Relaxed surfaces of SrY2Ga2O7 (I4/mmm)

Miller indices refer to the conventional cell with roughly a = 3.8 Å, c = 19.7 Å. A slab's termination, or an adsorbate's site, needn't be the most stable one. Unless it was free, the lattice is the bulk crystal's, which may come from another functional.

A (001) slab (8 Ga, 28 O, 4 Sr and 8 Y atoms), relaxed in r2SCAN+rVV10:
48
Lattice="3.8183 0 0 0 7.6365 0 0 0 35.4823" pbc="T T F"
O 0 7.457 7.645
Sr 1.909 6.091 7.927
O 1.909 3.727 8.578
Ga 0 3.704 9.192
Ga 0 0.479 9.282
O 1.909 0.053 9.946
O 0 5.398 9.885
O 0 2.115 10.122
Y 1.909 5.813 11.509
Y 1.909 1.797 11.644
O 1.909 3.821 12.452
O 0 5.764 12.716
O 0 1.856 12.846
O 1.909 7.602 12.844
Y 0 3.842 13.767
Y 0 7.592 13.983
O 1.909 3.787 15.331
O 0 5.677 15.579
O 0 1.872 15.662
O 1.909 7.597 15.701
Ga 1.909 1.917 15.873
Ga 1.909 5.657 15.88
Sr 0 0 17.741
O 1.909 2.039 17.741
Sr 0 3.765 17.741
O 1.909 5.524 17.741
Ga 1.909 1.917 19.609
Ga 1.909 5.657 19.603
O 0 1.872 19.82
O 1.909 7.597 19.781
O 0 5.677 19.904
O 1.909 3.787 20.151
Y 0 7.592 21.499
Y 0 3.842 21.715
O 0 1.856 22.636
O 1.909 7.602 22.638
O 0 5.764 22.766
O 1.909 3.821 23.031
Y 1.909 1.797 23.838
Y 1.909 5.813 23.973
O 0 2.115 25.36
O 1.909 0.053 25.536
O 0 5.398 25.597
Ga 0 0.479 26.201
Ga 0 3.704 26.29
O 1.909 3.727 26.905
Sr 1.909 6.091 27.555
O 0 7.457 27.837

A (001) slab (4 Ga, 14 O, 2 Sr and 4 Y atoms), relaxed in r2SCAN+rVV10 with the first 12 atoms held:
24
Lattice="3.8183 0 0 0 3.8183 0 0 0 33.6159" pbc="T T F"
Y 0 0 12.015
O 1.909 0 13.701
O 0 1.909 13.701
Ga 1.909 1.909 14.008
Sr 0 0 15.875
O 1.909 1.909 15.875
Ga 1.909 1.909 17.741
O 1.909 0 18.049
O 0 1.909 18.049
Y 0 0 19.734
O 1.909 0 20.895
O 0 1.909 20.895
Ga 0 0 7.8
O 1.909 0 8.046
O 0 1.909 8.046
Y 1.909 1.909 9.682
O 1.909 0 10.853
O 0 1.909 10.853
Y 1.909 1.909 22.052
O 1.909 0 23.757
O 0 1.909 23.757
Ga 0 0 24.147
Sr 1.909 1.909 25.724
O 0 0 26.011

A (103) slab (16 Ga, 56 O, 8 Sr and 16 Y atoms), relaxed in r2SCAN+rVV10 with the first 34 atoms held:
96
Lattice="7.6365 0 0 -1.9091 11.5598 0 0 0 28.6667" pbc="T T F"
O 1.909 8.719 12.094
O 5.727 8.719 12.094
Y 0 1.586 12.421
Y 3.818 1.586 12.421
O 1.909 5.884 12.675
O 5.727 5.884 12.675
Y 0 10.183 12.929
Y 3.818 10.183 12.929
O 1.909 3.05 13.256
O 5.727 3.05 13.256
O 1.909 11.191 13.504
O 5.727 11.191 13.504
Ga 1.909 7.506 13.6
Ga 5.727 7.506 13.6
O 0 7.773 13.752
O 3.818 7.773 13.752
Sr 0 4.938 14.333
Sr 3.818 4.938 14.333
O 0 2.104 14.914
O 3.818 2.104 14.914
Ga 1.909 2.371 15.067
Ga 5.727 2.371 15.067
O 0 10.245 15.162
O 3.818 10.245 15.162
O 1.909 6.827 15.411
O 5.727 6.827 15.411
Y 1.909 11.254 15.738
Y 5.727 11.254 15.738
O 1.909 3.993 15.992
O 5.727 3.993 15.992
Y 0 8.291 16.246
Y 3.818 8.291 16.246
O 1.909 1.158 16.573
O 5.727 1.158 16.573
O -0.005 5.921 8.003
Sr -0.001 9.045 8.026
O 3.818 5.744 8.225
O 1.919 2.539 8.438
O 5.722 2.499 8.395
Ga 1.907 6.088 8.567
Ga 5.729 6.088 8.567
O -1.73 10.672 8.841
O 1.732 10.676 8.839
Y -0.014 3.406 9.103
Y 3.839 3.412 9.097
O 1.804 7.732 9.347
O 5.83 7.724 9.362
Y 5.724 0.514 9.554
Y 1.913 0.587 9.596
O 5.821 4.866 9.935
O 1.799 4.897 9.952
O -0.032 1.574 10.186
O 3.852 1.571 10.201
Ga 1.953 9.439 10.221
Ga 5.684 9.438 10.224
O 0.002 9.527 10.519
O 3.818 9.679 10.502
Sr 0.005 6.99 11.119
Sr 3.815 6.999 11.058
O 3.817 4.019 11.522
O -0.002 3.944 11.625
O 1.909 0.588 11.814
O 5.728 0.58 11.808
Ga 1.9 4.267 11.757
Ga 5.735 4.263 11.76
Ga 1.919 5.61 16.91
Ga 5.72 5.613 16.907
O 1.909 9.289 16.853
O 5.726 9.296 16.858
O 3.82 5.933 17.042
O 0.002 5.858 17.144
Sr 3.814 2.887 17.548
Sr 0.003 2.878 17.608
O 3.817 0.35 18.148
O 0 0.198 18.165
Ga 1.865 0.437 18.446
Ga 5.77 0.439 18.443
O -0.034 8.306 18.466
O 3.85 8.303 18.481
O 2.019 4.979 18.715
O 5.634 5.011 18.731
Y 1.905 9.29 19.07
Y 5.731 9.363 19.113
O 2.014 2.144 19.319
O 5.624 2.153 19.305
Y -0.021 6.465 19.569
Y 3.832 6.471 19.564
O 0.177 10.76 19.827
O 3.639 10.765 19.825
Ga 1.911 3.789 20.099
Ga 5.726 3.788 20.1
O 1.899 7.338 20.229
O 5.733 7.378 20.272
O 0 4.133 20.442
Sr 3.819 0.832 20.641
O 3.824 3.956 20.664

A (102) slab (12 Ga, 42 O, 6 Sr and 12 Y atoms), relaxed in r2SCAN+rVV10:
72
Lattice="3.8183 0 0 0 21.4853 0 0 0 25.8679" pbc="T T F"
O 1.909 16.499 7.532
O 0 0.317 7.679
Ga 0 16.891 7.843
O 1.909 6.804 7.857
Y 1.909 1.139 8.103
O 0 13.285 8.316
Sr 0 8.143 8.41
O 0 18.575 8.577
Y 1.909 14.29 8.824
Ga 0 20.351 9.018
O 1.909 20.761 9.22
Ga 1.909 5.791 9.35
O 1.909 9.953 9.251
O 0 15.891 9.408
O 0 5.172 9.559
Y 0 11.562 9.823
O 1.909 2.142 9.913
Sr 1.909 17.907 10.148
O 1.909 12.674 10.239
O 1.909 7.176 10.621
Y 0 3.318 10.914
Ga 1.909 9.036 10.91
O 0 20.292 10.954
O 0 9.307 11.1
O 1.909 15.345 11.145
Ga 0 15.592 11.323
O 1.909 4.442 11.493
Y 1.909 0.214 11.581
O 0 17.402 11.864
O 0 1.388 12.026
O 0 11.988 11.995
Sr 0 6.714 12.114
Y 1.909 13.113 12.451
Ga 0 19.153 12.504
O 1.909 19.483 12.612
O 1.909 8.775 12.917
O 0 14.631 12.951
O 0 3.924 13.256
Ga 1.909 4.254 13.364
Y 0 10.293 13.417
O 1.909 0.533 13.842
Sr 1.909 16.692 13.754
O 1.909 11.419 13.873
O 1.909 6.004 14.004
Y 0 1.707 14.287
O 0 18.964 14.375
Ga 1.909 7.814 14.545
O 0 8.061 14.723
O 1.909 14.1 14.768
O 1.909 3.114 14.914
Ga 0 14.37 14.958
Y 1.909 20.088 14.954
O 0 16.23 15.247
O 0 10.732 15.629
Sr 0 5.499 15.72
Y 1.909 11.845 16.045
O 0 21.264 15.955
O 1.909 18.234 16.309
O 1.909 7.515 16.46
Ga 0 17.616 16.518
O 0 2.646 16.648
O 0 13.453 16.617
Ga 1.909 3.055 16.85
Y 0 9.116 17.043
O 1.909 4.832 17.291
Sr 1.909 15.263 17.458
O 1.909 10.122 17.551
Y 0 0.782 17.765
Ga 1.909 6.516 18.025
O 0 16.603 18.011
O 1.909 1.604 18.189
O 0 6.908 18.336

A (101) slab (6 Ga, 21 O, 3 Sr and 6 Y atoms), relaxed in r2SCAN+rVV10 with the first 12 atoms held:
36
Lattice="3.8183 0 0 -1.9091 10.221 0 0 0 26.1215" pbc="T T F"
O 0 6.659 11.451
Ga 1.909 6.961 11.509
O 1.909 8.795 11.857
Ga 0 0.407 12.206
O 1.909 0.709 12.263
O 1.909 3.506 12.795
Y 0 4.646 13.012
O 1.909 6.302 13.327
Sr 0 8.438 13.733
O 0 0.353 14.139
Y 1.909 2.009 14.454
O 0 3.149 14.67
O 0 7.176 7.632
Ga 1.909 7.645 7.86
O 1.909 9.412 8.265
Ga 0 0.991 8.529
O 1.909 1.354 8.521
O 1.909 4.342 8.951
Y 0 5.371 9.291
O 1.909 7.021 9.614
Sr 0 9.164 10
O 0 1.12 10.408
Y 1.909 2.781 10.599
O 0 3.886 10.897
O 0 5.927 15.206
Ga 1.909 6.227 15.281
O 1.909 8.101 15.494
O 1.909 0.091 16.035
Ga 1.909 9.906 15.977
O 1.909 2.84 16.554
Y 0 3.952 16.782
O 1.909 5.727 17.129
Sr 0 7.721 17.341
O 1.909 9.652 17.861
Y 1.909 1.299 18.051
O 0 2.336 18.442
